Relaxed structures from a DFT study of the gas-phase ligand exchange HfF4 + AlI3 → HfF3I + AlFI2

They can include metastable forms and fragments. Learned potentials proposed many of the starting structures.

A free molecule (3 F, 1 Hf and 1 I atoms, singlet), relaxed in ωB97X-D3(BJ):
5
pbc="F F F"
Hf 0.119 0.028 -0.065
F 0.514 -1.318 -1.339
F 0 1.691 -0.966
F 1.545 0.119 1.178
I -2.177 -0.521 1.192

The products' complex (1 Al, 4 F, 1 Hf and 3 I atoms, singlet), relaxed in ωB97X-D3(BJ):
9
pbc="F F F"
Hf -0.659 0.306 -1.218
F -1.159 2.094 -1.559
F 0.213 -0.077 -2.848
F 0.859 -0.87 -0.27
F -0.27 0.933 0.793
Al 0.93 -0.245 1.407
I 3.059 0.852 1.812
I -0.127 -1.811 2.932
I -2.847 -1.181 -1.05

An intermediate (1 Al, 4 F, 1 Hf and 3 I atoms, singlet), relaxed in ωB97X-D3(BJ):
9
pbc="F F F"
Hf -1.089 -0.685 0.29
F -2.059 -0.298 1.875
F -2.42 -0.592 -1.06
F -0.785 -2.553 0.422
F 0.548 -0.445 -1.196
Al 1.455 0.865 -0.457
I 3.445 1.699 -1.54
I -0.611 2.283 -0.131
I 1.514 -0.274 1.798
